Relaxed crystal structures

Ba3Y2O6 (Cmce), relaxed in r2SCAN:
{"group": "Cmce", "cell": {"a": 6.189, "b": 21.404, "c": 6.216}, "sites": [["Ba", "4a", 0, 0, 0], ["Ba", "8f", 0, 0.1833, 0.009], ["Y", "8f", 0, 0.1017, 0.4957], ["O", "8e", 0.25, 0.0762, 0.25], ["O", "8e", 0.25, 0.4093, 0.25], ["O", "8f", 0, 0.1997, 0.4448]]}

Ba2Y2O5 (Pnma), relaxed in r2SCAN:
{"group": "Pnma", "cell": {"a": 6.22, "b": 16.775, "c": 6.41}, "sites": [["Ba", "8d", 0.4893, 0.1066, 0.0242], ["Y", "4a", 0, 0, 0], ["Y", "4c", 0.9549, 0.25, 0.934], ["O", "8d", 0.2497, 0.9867, 0.2506], ["O", "8d", 0.0221, 0.1376, 0.0716], ["O", "4c", 0.6128, 0.25, 0.8669]]}

Ba3Y2O6 (R-3c), relaxed in r2SCAN:
{"group": "R-3c", "cell": {"a": 10.584, "c": 12.163}, "sites": [["Ba", "18e", 0.3554, 0, 0.25], ["Y", "6a", 0, 0, 0.25], ["Y", "6b", 0, 0, 0], ["O", "36f", 0.1712, 0.0208, 0.1212]]}

Ba3Y2O6 (Cmce), relaxed in r2SCAN:
{"group": "Cmce", "cell": {"a": 22.678, "b": 6.095, "c": 11.993}, "sites": [["Ba", "8f", 0, 0.2659, 0.3847], ["Ba", "16g", 0.191, 0.2607, 0.3861], ["Y", "16g", 0.0968, 0.2525, 0.1367], ["O", "8f", 0, 0.3038, 0.0991], ["O", "8d", 0.0994, 0, 0], ["O", "16g", 0.0952, 0.0875, 0.2919], ["O", "16g", 0.1936, 0.3064, 0.1072]]}

BaY2O4 (P2/m), relaxed in r2SCAN:
{"group": "P2/m", "cell": {"a": 5.819, "b": 3.509, "c": 6.509, "beta": 105.81}, "sites": [["Ba", "1f", 0, 0.5, 0.5], ["Y", "1a", 0, 0, 0], ["Y", "1e", 0.5, 0.5, 0], ["O", "2m", 0.2688, 0, 0.8077], ["O", "2n", 0.7876, 0.5, 0.8222]]}

Ba3Y2O6 (Cmce), relaxed in PBEsol:
{"group": "Cmce", "cell": {"a": 6.145, "b": 21.143, "c": 6.178}, "sites": [["Ba", "4a", 0, 0, 0], ["Ba", "8f", 0, 0.1832, 0.0095], ["Y", "8f", 0, 0.1017, 0.4951], ["O", "8e", 0.25, 0.0751, 0.25], ["O", "8e", 0.25, 0.4086, 0.25], ["O", "8f", 0, 0.2, 0.4384]]}
